Relaxed structures from a DFT study of these cases:
- the sublimation Ga2(C6H9F3NO)2(Me)4(s) → Ga2(C6H9F3NO)2(Me)4(g) (C6H9F3NO has SMILES CC(C)(C)N=C([O-])C(F)(F)F); molecular crystal, 2 formula units per primitive cell, hypothetical packing copied from the Al analogue, an ordered model of a disordered crystal
- the sublimation 1/2 Ga2(C6H9F3NO)2(Me)4(s) → GaC8F3H15NO(g) (C6H9F3NO has SMILES CC(C)(C)N=C([O-])C(F)(F)F); molecular crystal, 2 formula units per primitive cell, hypothetical packing copied from the Al analogue, an ordered model of a disordered crystal
- solid Ga2(C6H9F3NO)2(Me)4 (C6H9F3NO has SMILES CC(C)(C)N=C([O-])C(F)(F)F); molecular crystal, 2 formula units per primitive cell, hypothetical packing copied from the Al analogue, an ordered model of a disordered crystal
- gaseous Ga2(C6H9F3NO)2(Me)4 (C6H9F3NO has SMILES CC(C)(C)N=C([O-])C(F)(F)F); 2 formula units per primitive cell, hypothetical packing copied from the Al analogue, an ordered model of a disordered crystal
- gaseous GaC8F3H15NO, the monomer of Ga2(C6H9F3NO)2(Me)4 (C6H9F3NO has SMILES CC(C)(C)N=C([O-])C(F)(F)F); 2 formula units per primitive cell, hypothetical packing copied from the Al analogue, an ordered model of a disordered crystal

They can include metastable forms, forms that only their symmetry keeps from distorting, and reference structures, such as a clean host or a free molecule. Many lattices were held, and may come from another functional.

The crystal (GaC8F3H15NO), relaxed in rev-vdW-DF2 with the lattice free:
{"group": "P2_1/c", "cell": {"a": 6.576, "b": 15.19, "c": 12.124, "beta": 112.54}, "sites": [["C", "4e", 0.0997, 0.5925, 0.2366], ["C", "4e", 0.1852, 0.6149, 0.7049], ["C", "4e", 0.2568, 0.2113, 0.6225], ["C", "4e", 0.2783, 0.1106, 0.6345], ["C", "4e", 0.3215, 0.005, 0.1087], ["C", "4e", 0.3814, 0.5832, 0.6759], ["C", "4e", 0.3958, 0.6095, 0.0391], ["C", "4e", 0.4391, 0.6503, 0.5977], ["F", "4e", 0.1431, 0.2353, 0.5071], ["F", "4e", 0.1435, 0.2429, 0.688], ["F", "4e", 0.4533, 0.2455, 0.1597], ["Ga", "4e", 0.2399, 0.5528, 0.1288], ["H", "4e", 0.0384, 0.6209, 0.6214], ["H", "4e", 0.0773, 0.1025, 0.3143], ["H", "4e", 0.1222, 0.5438, 0.3075], ["H", "4e", 0.1489, 0.5676, 0.7636], ["H", "4e", 0.1715, 0.6554, 0.2784], ["H", "4e", 0.1825, 0.5041, 0.5227], ["H", "4e", 0.2166, 0.6795, 0.749], ["H", "4e", 0.2739, 0.0542, 0.1612], ["H", "4e", 0.3008, 0.6558, 0.5105], ["H", "4e", 0.3045, 0.668, 0.9924], ["H", "4e", 0.4092, 0.5633, 0.9724], ["H", "4e", 0.4139, 0.1291, 0.918], ["H", "4e", 0.4374, 0.1297, 0.4012], ["H", "4e", 0.4621, 0.0309, 0.0907], ["H", "4e", 0.4698, 0.7162, 0.6378], ["N", "4e", 0.4267, 0.0629, 0.7139], ["O", "4e", 0.1171, 0.0682, 0.554]]}

A free molecule (16 C, 6 F, 2 Ga, 30 H, 2 N and 2 O atoms), relaxed in rev-vdW-DF2:
58
pbc="F F F"
H -4.33 2.283 1.282
H -4.833 2.547 2.975
H -4.118 0.986 2.493
H -1.743 4.614 2.747
H -3.504 4.597 2.944
H -2.794 4.336 1.331
H -2.383 1.221 4.316
H -3.111 2.779 4.794
H -1.369 2.684 4.426
H 4.33 -2.283 -1.282
H 4.833 -2.547 -2.975
H 4.118 -0.986 -2.493
H 1.743 -4.614 -2.747
H 3.504 -4.597 -2.944
H 2.794 -4.336 -1.331
H 2.383 -1.221 -4.316
H 3.111 -2.779 -4.794
H 1.369 -2.684 -4.426
H -1.734 -2.396 1.511
H -2.549 -1.321 2.683
H -0.768 -1.318 2.559
H -2.72 -0.329 -1.712
H -2.34 1.394 -1.42
H -3.825 0.678 -0.735
H 1.734 2.396 -1.511
H 2.549 1.321 -2.683
H 0.768 1.318 -2.559
H 2.72 0.329 1.712
H 2.34 -1.394 1.42
H 3.825 -0.678 0.735
F 0.372 3.598 3.055
F 1.718 2.881 1.488
F 0.12 4.292 0.979
F -0.372 -3.598 -3.055
F -1.718 -2.881 -1.488
F -0.12 -4.292 -0.979
C -0.52 2.034 1.44
C 0.52 -2.034 -1.44
N -1.752 1.861 1.805
N 1.752 -1.861 -1.805
O -0.01 1.115 0.67
O 0.01 -1.115 -0.67
C 0.427 3.207 1.749
C -0.427 -3.207 -1.749
C -4.075 2.074 2.332
C -2.665 4.131 2.405
C -2.36 2.307 4.142
C 4.075 -2.074 -2.332
C 2.665 -4.131 -2.405
C 2.36 -2.307 -4.142
C -2.676 2.618 2.669
C 2.676 -2.618 -2.669
C -1.703 -1.405 1.985
C -2.769 0.484 -0.975
C 1.703 1.405 -1.985
C 2.769 -0.484 0.975
Ga -1.763 0.011 0.635
Ga 1.763 -0.011 -0.635

A free molecule (16 C, 6 F, 2 Ga, 30 H, 2 N and 2 O atoms), relaxed in rev-vdW-DF2:
58
pbc="F F F"
H -4.026 0.812 2.53
H -4.374 2.261 1.545
H -4.715 2.266 3.298
H -1.696 4.434 3.093
H -3.428 4.334 3.451
H -2.877 4.336 1.757
H -2.124 0.83 4.192
H -2.825 2.279 4.963
H -1.126 2.292 4.42
H 4.292 -1.398 -1.7
H 4.789 -2.428 -3.069
H 3.791 -0.976 -3.362
H 2.102 -4.444 -1.378
H 3.804 -4.437 -1.911
H 3.294 -3.41 -0.543
H 1.984 -2.367 -4.542
H 3.143 -3.705 -4.34
H 1.461 -3.917 -3.824
H -1.491 -2.32 1.08
H -2.4 -1.436 2.336
H -0.635 -1.222 2.204
H -4.051 0.784 -0.676
H -3.022 -0.096 -1.842
H -2.689 1.621 -1.472
H 1.924 2.516 -1.581
H 3.039 1.447 -2.48
H 1.296 1.45 -2.871
H 2.388 0.342 1.718
H 1.781 -1.305 1.37
H 3.433 -0.842 0.885
F 0.457 3.451 3.03
F 1.642 3.026 1.243
F -0.025 4.442 1.12
F -0.787 -2.652 -3.652
F -1.79 -2.7 -1.705
F -0.162 -4.1 -2.111
C -0.571 2.119 1.296
C 0.417 -1.779 -1.777
N -1.753 1.85 1.756
N 1.707 -1.749 -1.899
O -0.126 1.337 0.352
O -0.128 -0.778 -1.143
C 0.381 3.265 1.679
C -0.584 -2.817 -2.312
C -4.016 1.913 2.526
C -2.639 3.979 2.771
C -2.134 1.931 4.179
C 3.97 -1.812 -2.669
C 2.986 -3.81 -1.522
C 2.283 -3.194 -3.88
C -2.6 2.444 2.806
C 2.698 -2.659 -2.501
C -1.56 -1.37 1.627
C -3.023 0.663 -1.048
C 2.028 1.53 -2.054
C 2.399 -0.479 0.988
Ga -1.815 0.134 0.396
Ga 1.703 0.114 -0.747

A free molecule (8 C, 3 F, 1 Ga, 15 H, 1 N and 1 O atoms), relaxed in rev-vdW-DF2:
29
pbc="F F F"
H -1.42 -1.829 0.687
H -0.534 -2.105 2.212
H 0.333 -2.182 0.659
H -1.095 1.579 2.296
H -1.45 0.009 3.038
H -2.243 0.462 1.507
H 1.99 -0.472 1.482
H 1.131 -0.398 3.044
H 1.439 1.099 2.126
H 2.49 -1.11 -3.16
H 2.415 -2.019 -1.634
H 2.829 -0.28 -1.615
H -1.304 -1.363 -3.744
H -2.206 -0.764 -2.325
H -1.467 -2.391 -2.301
F 0.415 3.011 1.129
F 0.092 3.851 -0.863
F -1.607 3.032 0.251
O 0.13 1.48 -1.956
C -0.048 1.474 -0.677
N -0.039 0.304 -0.087
C -0.283 2.854 -0.037
C -0.466 -1.66 1.209
C -1.304 0.525 2.077
C 1.184 0.035 2.033
C -0.161 -0.156 1.311
C 2.206 -1.044 -2.1
C -1.337 -1.354 -2.645
Ga 0.31 -0.584 -1.916
